Relaxed structures from a DFT study of Ti substituting for Si at the (011) twin boundary in C54 TiSi2

They can include metastable forms and reference structures, such as a clean host or a free molecule. Learned potentials proposed many of the starting structures, and made any amorphous part.

A periodic cell (Si127Ti65), relaxed in r2SCAN with the first 40 atoms held:
192
Lattice="9.5577 5.9227 0 -9.5577 5.9227 0 0 0 23.9105" pbc="T T T"
Ti -0.637 1.711 0
Ti -4.143 4.672 0
Ti 0.637 4.673 0
Ti 5.416 4.672 0
Ti -5.416 7.634 0
Ti -0.637 7.634 0
Ti 4.142 7.634 0
Ti 0.637 10.595 0
Si -3 2.649 1.154
Si 1.779 2.649 1.154
Si -6.558 5.611 1.154
Si -1.779 5.611 1.154
Si 3 5.611 1.154
Si 7.779 5.611 1.154
Si -3 8.572 1.154
Si 1.779 8.572 1.154
Si 0.604 0.649 1.992
Si -5.383 3.61 1.992
Si -0.604 3.61 1.992
Si 4.175 3.611 1.992
Si -4.175 6.572 1.992
Si 0.604 6.572 1.992
Si 5.383 6.572 1.992
Si -0.604 9.533 1.992
Si 0.604 0.649 21.918
Si -5.383 3.61 21.918
Si -0.604 3.61 21.918
Si 4.175 3.611 21.918
Si -4.175 6.572 21.918
Si 0.604 6.572 21.918
Si 5.383 6.572 21.918
Si -0.604 9.533 21.918
Si -3 2.649 22.756
Si 1.779 2.649 22.756
Si -6.558 5.611 22.756
Si -1.779 5.611 22.756
Si 3 5.611 22.756
Si 7.779 5.611 22.756
Si -3 8.572 22.756
Si 1.779 8.572 22.756
Ti -1.778 1.573 3.02
Ti -3.005 4.535 3.017
Ti 1.777 4.537 3.029
Ti 6.555 4.537 3.024
Ti -6.56 7.497 3.029
Ti -1.781 7.497 3.022
Ti 2.996 7.499 3.028
Ti 1.773 10.454 3.023
Si 0.591 2.503 3.969
Si -5.376 5.463 3.966
Si -0.597 5.468 3.975
Si 4.187 5.472 3.97
Si -4.194 8.433 3.975
Si 0.579 8.428 3.983
Si 5.364 8.434 3.97
Si -0.588 11.39 3.978
Si -1.792 3.512 4.995
Si 2.989 3.519 5.025
Si -7.781 6.472 5.022
Si -3.003 6.474 5.007
Si 1.783 6.481 5.023
Si 6.561 6.492 5.01
Si -1.794 9.447 5.018
Si 2.978 9.447 5.021
Ti -0.593 1.489 5.962
Ti -4.198 4.441 5.966
Ti 0.594 4.434 5.967
Ti 5.373 4.454 5.971
Ti -5.392 7.386 5.959
Ti -0.608 7.405 5.99
Ti 4.173 7.414 5.963
Ti 0.576 10.358 6.002
Si -2.993 2.418 6.91
Si 1.788 2.39 6.924
Si -1.799 5.323 6.887
Si -6.585 5.353 6.941
Si 2.991 5.369 6.928
Si 7.773 5.396 6.911
Si -3.024 8.305 6.877
Si 1.785 8.317 6.926
Si 0.568 0.449 7.977
Si -5.373 3.414 7.986
Si -0.582 3.42 7.965
Si 4.181 3.407 7.959
Si -4.219 6.374 7.973
Si 0.612 6.362 7.97
Si 5.358 6.423 7.958
Si -0.668 9.344 8.023
Ti 6.515 4.402 8.841
Ti -1.781 7.183 8.793
Ti -1.793 1.424 8.909
Ti 1.792 4.326 8.919
Ti -3.002 4.358 8.934
Ti -6.553 7.311 8.938
Ti 2.977 7.31 8.943
Ti 1.76 10.252 8.938
Si 4.192 5.272 9.944
Si -4.147 8.259 9.94
Si -0.6 11.27 9.926
Si 0.599 2.314 9.961
Si -0.577 5.227 9.964
Si -5.384 5.263 9.966
Si 0.62 8.126 9.982
Si 5.398 8.21 9.97
Ti -1.686 9.088 10.626
Si -1.782 3.268 10.812
Si 3.023 3.276 10.806
Si 6.64 6.135 10.793
Si -7.795 6.233 10.796
Si 1.811 6.173 10.826
Si -2.931 6.283 10.813
Si 3.008 9.192 10.813
Ti -0.633 1.245 11.968
Ti -4.129 4.218 11.953
Ti 0.641 4.181 11.978
Ti 5.413 4.193 11.981
Ti -0.609 7.081 12.036
Ti 4.153 7.148 11.965
Ti -5.398 7.162 11.959
Ti 0.631 10.132 11.968
Si -1.777 3.265 13.118
Si 3.007 3.258 13.12
Si -7.775 6.217 13.118
Si -2.991 6.235 13.131
Si 1.796 6.211 13.136
Si 6.558 6.219 13.116
Si -1.782 9.181 13.089
Si 3.011 9.176 13.121
Si 0.608 2.291 13.968
Si -0.586 5.237 13.996
Si -5.377 5.259 13.953
Si 4.18 5.255 13.969
Si -4.165 8.223 13.97
Si 0.612 8.22 13.985
Si 5.394 8.225 13.951
Si -0.602 11.172 13.978
Ti -1.773 1.378 14.992
Ti -2.992 4.333 15
Ti 1.79 4.323 15.003
Ti 6.569 4.334 15
Ti -6.551 7.295 14.989
Ti -1.765 7.29 15.012
Ti 3.012 7.301 14.998
Ti 1.79 10.256 14.999
Si 0.593 0.437 15.946
Si -5.36 3.407 15.945
Si 4.198 3.397 15.948
Si -4.183 6.367 15.945
Si 5.379 6.368 15.945
Si -0.583 3.397 15.954
Si 0.608 6.362 15.952
Si -0.581 9.324 15.953
Si -2.985 2.394 16.987
Si 1.795 2.389 16.988
Si -6.56 5.351 16.992
Si -1.78 5.352 16.992
Si 3.001 5.351 16.991
Si 7.778 5.355 16.99
Si -2.986 8.315 16.988
Si 1.797 8.317 16.992
Ti -0.589 1.468 17.944
Ti -4.176 4.436 17.94
Ti 0.604 4.433 17.943
Ti 5.383 4.436 17.939
Ti -5.37 7.392 17.944
Ti -0.589 7.392 17.945
Ti 4.189 7.394 17.942
Ti 0.604 10.358 17.944
Si -1.781 3.51 18.897
Si 2.997 3.511 18.896
Si -7.765 6.477 18.894
Si -2.986 6.476 18.894
Si 1.794 6.476 18.894
Si 6.573 6.477 18.893
Si -1.781 9.436 18.896
Si 2.998 9.435 18.898
Si 0.594 2.501 19.938
Si -5.364 5.465 19.936
Si -0.587 5.465 19.935
Si 4.193 5.465 19.934
Si -4.185 8.427 19.935
Si 0.594 8.425 19.937
Si 5.373 8.425 19.938
Si -0.587 11.387 19.936
Ti -1.775 1.572 20.887
Ti -2.998 4.531 20.887
Ti 1.781 4.532 20.887
Ti 6.56 4.532 20.886
Ti -6.554 7.495 20.886
Ti -1.775 7.495 20.887
Ti 3.004 7.495 20.886
Ti 1.781 10.455 20.888

A periodic cell (Si127Ti65), relaxed in r2SCAN with the first 40 atoms held:
192
Lattice="9.5577 5.9227 0 -9.5577 5.9227 0 0 0 23.9105" pbc="T T T"
Ti -0.637 1.711 0
Ti -4.143 4.672 0
Ti 0.637 4.673 0
Ti 5.416 4.672 0
Ti -5.416 7.634 0
Ti -0.637 7.634 0
Ti 4.142 7.634 0
Ti 0.637 10.595 0
Si -3 2.649 1.154
Si 1.779 2.649 1.154
Si -6.558 5.611 1.154
Si -1.779 5.611 1.154
Si 3 5.611 1.154
Si 7.779 5.611 1.154
Si -3 8.572 1.154
Si 1.779 8.572 1.154
Si 0.604 0.649 1.992
Si -5.383 3.61 1.992
Si -0.604 3.61 1.992
Si 4.175 3.611 1.992
Si -4.175 6.572 1.992
Si 0.604 6.572 1.992
Si 5.383 6.572 1.992
Si -0.604 9.533 1.992
Si 0.604 0.649 21.918
Si -5.383 3.61 21.918
Si -0.604 3.61 21.918
Si 4.175 3.611 21.918
Si -4.175 6.572 21.918
Si 0.604 6.572 21.918
Si 5.383 6.572 21.918
Si -0.604 9.533 21.918
Si -3 2.649 22.756
Si 1.779 2.649 22.756
Si -6.558 5.611 22.756
Si -1.779 5.611 22.756
Si 3 5.611 22.756
Si 7.779 5.611 22.756
Si -3 8.572 22.756
Si 1.779 8.572 22.756
Ti -1.776 1.576 3.022
Ti -3.002 4.536 3.021
Ti 1.773 4.538 3.021
Ti 6.557 4.537 3.026
Ti -6.559 7.497 3.025
Ti -1.781 7.5 3.03
Ti 2.997 7.502 3.025
Ti 1.779 10.458 3.026
Si 0.589 2.51 3.974
Si -5.368 5.465 3.976
Si -0.593 5.472 3.977
Si 4.182 5.477 3.962
Si -4.188 8.426 3.973
Si 0.583 8.432 3.981
Si 5.367 8.435 3.972
Si -0.591 11.388 3.975
Si -1.792 3.519 5.011
Si 2.987 3.528 5.004
Si -7.773 6.478 5.018
Si -2.989 6.481 5.022
Si 1.778 6.488 5.014
Si 6.567 6.497 5.009
Si -1.79 9.44 5.025
Si 2.989 9.441 5.018
Ti 5.377 4.46 5.935
Ti -0.596 1.486 5.967
Ti 0.594 4.447 5.969
Ti -4.186 4.451 5.987
Ti -5.381 7.4 5.961
Ti -0.604 7.405 5.989
Ti 4.178 7.404 5.96
Ti 0.598 10.359 5.973
Si -2.99 2.404 6.923
Si 1.786 2.42 6.908
Si -6.572 5.355 6.927
Si -1.79 5.36 6.937
Si 2.98 5.37 6.927
Si 7.778 5.368 6.892
Si 1.791 8.315 6.94
Si -3.032 8.361 7.005
Si 4.159 3.447 7.896
Si 5.356 6.386 7.945
Si 0.596 0.459 7.973
Si -5.375 3.406 7.977
Si -0.588 3.41 7.972
Si -4.187 6.34 7.951
Si 0.584 6.368 7.997
Si -0.585 9.348 7.981
Ti -1.777 1.37 8.915
Ti -2.992 4.316 8.931
Ti 1.775 4.336 8.94
Ti 6.591 4.416 8.881
Ti -6.609 7.292 8.892
Ti -1.748 7.272 8.934
Ti 3.007 7.282 8.934
Ti 1.79 10.266 8.936
Si 4.22 5.191 9.943
Ti -4.225 8.212 9.863
Si 0.611 2.286 9.977
Si -0.614 5.235 9.995
Si -5.338 5.32 10.004
Si 0.591 8.232 9.976
Si 5.376 8.212 9.958
Si -0.614 11.164 9.967
Si -1.783 3.236 10.816
Si 3.035 3.209 10.826
Si -7.778 6.204 10.824
Si -2.993 6.179 10.842
Si 1.772 6.226 10.81
Si 6.564 6.24 10.816
Si -1.862 9.16 10.794
Si 3.01 9.185 10.806
Ti -0.629 1.227 11.972
Ti -4.141 4.153 11.985
Ti 0.65 4.18 11.962
Ti 5.426 4.214 11.999
Ti -5.43 7.09 12.041
Ti 4.144 7.14 11.958
Ti -0.626 7.151 11.976
Ti 0.623 10.104 11.965
Si -1.775 3.252 13.123
Si 3.015 3.256 13.147
Si -7.794 6.207 13.132
Si -3.011 6.188 13.142
Si 1.779 6.213 13.118
Si 6.57 6.223 13.128
Si -1.764 9.186 13.119
Si 2.988 9.163 13.115
Si 0.607 2.292 13.965
Si -5.38 5.218 13.989
Si -0.597 5.248 13.962
Si 4.168 5.263 13.972
Si -4.163 8.214 13.97
Si 0.602 8.211 13.966
Si 5.375 8.206 13.968
Si -0.602 11.175 13.965
Ti -1.776 1.372 14.998
Ti -2.998 4.313 15.007
Ti 1.777 4.33 15.001
Ti 6.559 4.327 14.997
Ti -6.553 7.281 14.997
Ti -1.776 7.293 14.986
Ti 2.997 7.291 14.999
Ti 1.78 10.245 14.998
Si 0.593 0.434 15.947
Si -0.589 3.4 15.947
Si 4.188 3.393 15.949
Si -4.182 6.354 15.949
Si 0.589 6.361 15.947
Si -0.588 9.321 15.947
Si -5.368 3.391 15.954
Si 5.369 6.356 15.95
Si -2.993 2.385 16.991
Si 1.789 2.386 16.988
Si -6.564 5.344 16.993
Si -1.785 5.347 16.991
Si 2.992 5.347 16.992
Si 7.771 5.346 16.991
Si -2.987 8.31 16.986
Si 1.787 8.31 16.992
Ti -0.595 1.464 17.942
Ti -4.181 4.43 17.942
Ti 0.598 4.432 17.939
Ti 5.376 4.43 17.94
Ti -5.373 7.388 17.943
Ti -0.595 7.389 17.945
Ti 4.183 7.386 17.946
Ti 0.597 10.355 17.942
Si -1.785 3.51 18.895
Si 2.993 3.509 18.895
Si -7.768 6.473 18.893
Si -2.99 6.473 18.894
Si 1.788 6.473 18.895
Si 6.567 6.472 18.894
Si -1.786 9.433 18.895
Si 2.994 9.431 18.897
Si 0.59 2.5 19.936
Si -5.368 5.461 19.937
Si -0.589 5.461 19.936
Si 4.19 5.46 19.936
Si -4.188 8.422 19.937
Si 0.591 8.424 19.937
Si 5.371 8.422 19.938
Si -0.59 11.384 19.937
Ti -1.777 1.571 20.886
Ti -3 4.53 20.887
Ti 1.779 4.53 20.887
Ti 6.558 4.53 20.888
Ti -6.556 7.494 20.885
Ti -1.777 7.493 20.886
Ti 3.002 7.494 20.886
Ti 1.778 10.453 20.888

A slab (Si127Ti65), relaxed in r2SCAN with the first 40 atoms held:
192
Lattice="9.5577 5.9227 0 -9.5577 5.9227 0 0 0 36.36" pbc="T T F"
Si 0.636 0.672 14.702
Si -5.349 3.63 14.705
Si -0.57 3.63 14.705
Si 4.209 3.63 14.705
Si -4.143 6.595 14.702
Si 0.636 6.595 14.702
Si 5.415 6.595 14.702
Si -0.57 9.553 14.705
Si -2.964 2.669 15.547
Si 1.815 2.669 15.547
Si -6.527 5.633 15.548
Si -1.748 5.633 15.548
Si 3.031 5.633 15.548
Si 7.81 5.633 15.548
Si -2.964 8.592 15.547
Si 1.815 8.592 15.547
Ti -0.604 1.732 16.701
Ti -4.108 4.691 16.7
Ti 0.671 4.692 16.7
Ti 5.45 4.691 16.7
Ti -5.383 7.656 16.701
Ti -0.604 7.655 16.701
Ti 4.175 7.655 16.701
Ti 0.671 10.614 16.7
Si -2.963 2.673 17.856
Si 1.816 2.673 17.856
Si -6.526 5.635 17.856
Si -1.747 5.635 17.856
Si 3.032 5.635 17.856
Si 7.811 5.635 17.856
Si -2.963 8.596 17.856
Si 1.816 8.596 17.856
Si 0.637 0.671 18.694
Si -5.348 3.632 18.695
Si -0.569 3.632 18.695
Si 4.21 3.632 18.695
Si -4.142 6.594 18.694
Si 0.637 6.594 18.694
Si 5.416 6.594 18.694
Si -0.569 9.555 18.695
Si -0.214 3.078 6.499
Si 4.565 3.078 6.499
Si -0.213 9 6.498
Si 4.565 9.001 6.498
Si -5.43 5.34 6.906
Si -0.651 5.34 6.906
Si 4.128 5.34 6.906
Si -0.651 11.262 6.906
Ti -2.95 4.286 7.746
Ti 1.829 4.286 7.747
Ti 6.607 4.286 7.747
Ti 1.829 10.208 7.747
Ti -1.768 1.413 7.801
Ti -6.546 7.336 7.801
Ti -1.768 7.336 7.801
Ti 3.011 7.336 7.801
Si -8.889 6.335 8.735
Si -4.111 6.335 8.734
Si 0.668 6.335 8.734
Si 5.447 6.335 8.734
Si -5.333 3.397 8.818
Si -0.554 3.397 8.818
Si 4.225 3.397 8.818
Si -0.554 9.319 8.818
Si -2.967 2.441 9.727
Si 1.812 2.44 9.727
Si -6.502 5.354 9.726
Si -1.723 5.354 9.726
Si 3.056 5.354 9.726
Si 7.834 5.354 9.726
Si -2.967 8.363 9.727
Si 1.812 8.363 9.727
Ti -0.564 1.477 10.704
Ti -4.131 4.471 10.728
Ti 0.648 4.471 10.729
Ti 5.426 4.471 10.728
Ti -5.343 7.4 10.704
Ti -0.564 7.4 10.703
Ti 4.215 7.4 10.704
Ti 0.648 10.394 10.728
Si -1.753 3.527 11.686
Si 3.026 3.527 11.686
Si -7.726 6.507 11.668
Si -2.947 6.507 11.669
Si 1.831 6.507 11.668
Si 6.61 6.507 11.668
Si -1.753 9.45 11.686
Si 3.026 9.45 11.686
Si 0.622 2.517 12.719
Si -5.333 5.481 12.723
Si -0.554 5.48 12.723
Si 4.225 5.481 12.723
Si -4.157 8.44 12.719
Si 0.621 8.44 12.719
Si 5.4 8.44 12.719
Si -0.554 11.403 12.723
Ti -1.749 1.593 13.67
Ti -2.965 4.554 13.672
Ti 1.814 4.554 13.672
Ti 6.593 4.553 13.673
Ti -6.528 7.516 13.671
Ti -1.749 7.515 13.671
Ti 3.03 7.516 13.671
Ti 1.814 10.476 13.672
Ti -1.744 1.593 19.725
Ti -2.967 4.555 19.73
Ti 1.811 4.554 19.725
Ti 6.593 4.558 19.729
Ti -6.524 7.519 19.732
Ti -1.745 7.52 19.73
Ti 3.035 7.516 19.727
Ti 1.813 10.479 19.727
Si 0.62 2.526 20.685
Si -5.335 5.489 20.682
Si -0.559 5.484 20.679
Si 4.221 5.487 20.678
Si 0.623 8.45 20.682
Si 5.403 8.447 20.68
Si -4.153 8.456 20.681
Si -0.55 11.415 20.686
Si -1.752 3.528 21.721
Si 3.015 3.54 21.724
Si -7.74 6.503 21.727
Si -2.959 6.5 21.722
Si 1.815 6.486 21.713
Si 6.606 6.502 21.723
Si -1.752 9.473 21.728
Si 3.023 9.46 21.719
Ti -0.554 1.496 22.7
Ti 0.622 4.446 22.674
Ti -4.143 4.459 22.677
Ti 5.405 4.473 22.683
Ti -5.343 7.43 22.67
Ti -0.567 7.416 22.673
Ti 4.21 7.419 22.675
Ti 0.626 10.388 22.697
Si -2.938 2.42 23.644
Si 1.825 2.418 23.642
Si -6.527 5.396 23.626
Si -1.748 5.361 23.63
Si 3.005 5.378 23.637
Si 7.795 5.395 23.648
Si 1.809 8.325 23.605
Si -2.954 8.363 23.625
Si 0.627 6.349 24.649
Si -5.332 3.423 24.66
Si -0.538 3.431 24.715
Si 4.212 3.442 24.675
Si -4.145 6.411 24.653
Si 5.399 6.395 24.667
Si -0.602 9.375 24.688
Si 0.648 0.48 24.75
Ti -2.972 4.355 25.632
Ti -1.762 7.307 25.609
Ti 3.01 7.334 25.618
Ti -6.521 7.352 25.644
Ti 1.792 10.213 25.559
Ti -1.733 1.39 25.673
Ti 1.825 4.323 25.666
Ti 6.598 4.382 25.654
Si -5.348 5.33 26.549
Si 0.589 8.173 26.537
Si -0.571 5.275 26.631
Si 4.194 5.331 26.62
Si 5.442 8.248 26.626
Si -4.134 8.256 26.625
Si 0.762 2.205 26.741
Si -0.453 11.207 26.777
Si 3.037 9.21 27.441
Si -2.966 6.269 27.506
Si -1.728 3.32 27.605
Si 1.807 6.271 27.563
Si 6.589 6.279 27.563
Si -1.78 9.184 27.569
Si 3.053 3.304 27.705
Ti -7.468 5.766 27.951
Ti -0.635 7.171 28.549
Ti -0.673 1.289 28.641
Ti -4.291 4.316 28.58
Ti 0.671 4.274 28.608
Ti 5.344 4.338 28.619
Ti -5.213 7.195 28.687
Ti 4.238 7.289 28.669
Ti 0.552 9.73 28.702
Si 1.686 1.975 29.226
Si -2.992 2.464 29.505
Si 2.875 5.263 29.548
Si -3.013 8.301 29.527
Si 1.746 7.466 29.719
Si 2.955 9.665 29.738
Si -2.686 6.009 29.84
Si 6.747 6.127 29.906

A slab (Si127Ti65), relaxed in r2SCAN with the first 40 atoms held:
192
Lattice="9.5577 5.9227 0 -9.5577 5.9227 0 0 0 36.36" pbc="T T F"
Si 0.636 0.672 14.702
Si -5.349 3.63 14.705
Si -0.57 3.63 14.705
Si 4.209 3.63 14.705
Si -4.143 6.595 14.702
Si 0.636 6.595 14.702
Si 5.415 6.595 14.702
Si -0.57 9.553 14.705
Si -2.964 2.669 15.547
Si 1.815 2.669 15.547
Si -6.527 5.633 15.548
Si -1.748 5.633 15.548
Si 3.031 5.633 15.548
Si 7.81 5.633 15.548
Si -2.964 8.592 15.547
Si 1.815 8.592 15.547
Ti -0.604 1.732 16.701
Ti -4.108 4.691 16.7
Ti 0.671 4.692 16.7
Ti 5.45 4.691 16.7
Ti -5.383 7.656 16.701
Ti -0.604 7.655 16.701
Ti 4.175 7.655 16.701
Ti 0.671 10.614 16.7
Si -2.963 2.673 17.856
Si 1.816 2.673 17.856
Si -6.526 5.635 17.856
Si -1.747 5.635 17.856
Si 3.032 5.635 17.856
Si 7.811 5.635 17.856
Si -2.963 8.596 17.856
Si 1.816 8.596 17.856
Si 0.637 0.671 18.694
Si -5.348 3.632 18.695
Si -0.569 3.632 18.695
Si 4.21 3.632 18.695
Si -4.142 6.594 18.694
Si 0.637 6.594 18.694
Si 5.416 6.594 18.694
Si -0.569 9.555 18.695
Si -0.213 3.077 6.499
Si 4.565 3.078 6.499
Si -0.213 9 6.499
Si 4.566 9 6.499
Si -5.43 5.34 6.906
Si -0.651 5.34 6.906
Si 4.128 5.34 6.906
Si -0.651 11.262 6.906
Ti -2.95 4.286 7.747
Ti 1.828 4.285 7.747
Ti 6.607 4.286 7.747
Ti 1.829 10.208 7.747
Ti -1.768 1.413 7.801
Ti -6.546 7.336 7.801
Ti -1.768 7.336 7.801
Ti 3.011 7.336 7.801
Si -8.89 6.335 8.734
Si -4.111 6.335 8.734
Si 0.668 6.335 8.734
Si 5.447 6.335 8.734
Si -5.333 3.396 8.818
Si -0.554 3.396 8.818
Si 4.225 3.397 8.818
Si -0.554 9.319 8.818
Si -2.966 2.44 9.728
Si 1.812 2.44 9.727
Si -6.502 5.354 9.726
Si -1.723 5.354 9.726
Si 3.056 5.354 9.726
Si 7.835 5.354 9.725
Si -2.967 8.363 9.727
Si 1.812 8.363 9.727
Ti -0.564 1.477 10.704
Ti -4.131 4.471 10.728
Ti 0.648 4.471 10.728
Ti 5.426 4.471 10.728
Ti -5.343 7.4 10.703
Ti -0.564 7.4 10.703
Ti 4.215 7.4 10.704
Ti 0.648 10.393 10.728
Si -1.753 3.527 11.686
Si 3.026 3.527 11.686
Si -7.726 6.507 11.668
Si -2.947 6.507 11.668
Si 1.831 6.507 11.669
Si 6.61 6.507 11.668
Si -1.753 9.45 11.686
Si 3.026 9.45 11.686
Si 0.622 2.517 12.719
Si -5.333 5.48 12.723
Si -0.554 5.48 12.723
Si 4.225 5.48 12.723
Si -4.157 8.44 12.719
Si 0.622 8.44 12.719
Si 5.401 8.44 12.719
Si -0.554 11.403 12.723
Ti -1.749 1.593 13.671
Ti -2.965 4.554 13.672
Ti 1.814 4.553 13.672
Ti 6.593 4.554 13.671
Ti -6.528 7.516 13.67
Ti -1.749 7.515 13.671
Ti 3.03 7.516 13.671
Ti 1.814 10.476 13.672
Ti -1.745 1.595 19.732
Ti -2.967 4.556 19.728
Ti 1.813 4.557 19.73
Ti 6.592 4.555 19.728
Ti -6.524 7.517 19.727
Ti -1.744 7.518 19.729
Ti 3.034 7.518 19.727
Ti 1.812 10.478 19.728
Si 0.625 2.528 20.682
Si -5.334 5.49 20.681
Si -0.558 5.488 20.681
Si 4.227 5.491 20.683
Si 0.623 8.45 20.682
Si 5.4 8.449 20.682
Si -4.157 8.452 20.684
Si -0.557 11.408 20.682
Si -1.761 3.54 21.727
Si 3.027 3.542 21.722
Si -7.738 6.495 21.72
Si -2.958 6.5 21.723
Si 1.827 6.507 21.723
Si 6.6 6.507 21.734
Si -1.759 9.465 21.732
Si 3.025 9.46 21.723
Ti -0.569 1.49 22.668
Ti -4.152 4.455 22.678
Ti 0.628 4.469 22.676
Ti 5.415 4.46 22.683
Ti -5.342 7.42 22.68
Ti -0.562 7.422 22.683
Ti 4.22 7.419 22.685
Ti 0.627 10.374 22.677
Si -2.964 2.412 23.641
Si 1.814 2.429 23.622
Si -6.539 5.377 23.634
Si -1.769 5.389 23.642
Si 3.029 5.388 23.637
Si 7.795 5.375 23.648
Si -2.951 8.336 23.648
Si 1.834 8.342 23.635
Si -0.587 3.42 24.636
Si 0.617 0.449 24.652
Si -5.347 3.421 24.682
Si 4.24 3.439 24.677
Si -4.15 6.361 24.668
Si 0.633 6.391 24.68
Si 5.405 6.37 24.692
Si -0.558 9.343 24.688
Ti 1.829 4.355 25.626
Ti -6.523 7.34 25.598
Ti 1.808 10.277 25.643
Ti -1.795 1.436 25.676
Ti -2.951 4.346 25.667
Ti 6.622 4.344 25.69
Ti -1.742 7.307 25.656
Ti 3.02 7.333 25.665
Si 0.6 2.334 26.515
Si -0.544 5.233 26.616
Si -5.389 5.287 26.6
Si -4.121 8.222 26.58
Si 0.643 8.236 26.641
Si -0.598 11.232 26.58
Si 4.239 5.308 26.679
Si 5.369 8.29 26.674
Si 1.816 6.219 27.528
Si -7.77 6.345 27.46
Si 3.118 3.345 27.552
Si -3.006 6.257 27.584
Si 6.521 6.279 27.679
Si -1.688 9.229 27.731
Si -1.773 3.496 27.842
Si 2.927 9.286 27.754
Ti -0.618 1.327 28.499
Ti 0.805 4.059 28.527
Ti -5.397 7.23 28.52
Ti 5.498 4.124 28.569
Ti -4.264 4.3 28.621
Ti -0.589 7.028 28.555
Ti 4.09 7.243 28.63
Ti 0.586 10.4 28.655
Si -3.055 2.094 29.414
Si -3.057 7.716 29.529
Si -6.545 5.121 29.554
Si 7.68 5.322 29.552
Si 1.493 8.302 29.625
Si 1.647 1.099 29.713
Si 1.834 6.041 29.879
Ti -1.14 9.023 30.268
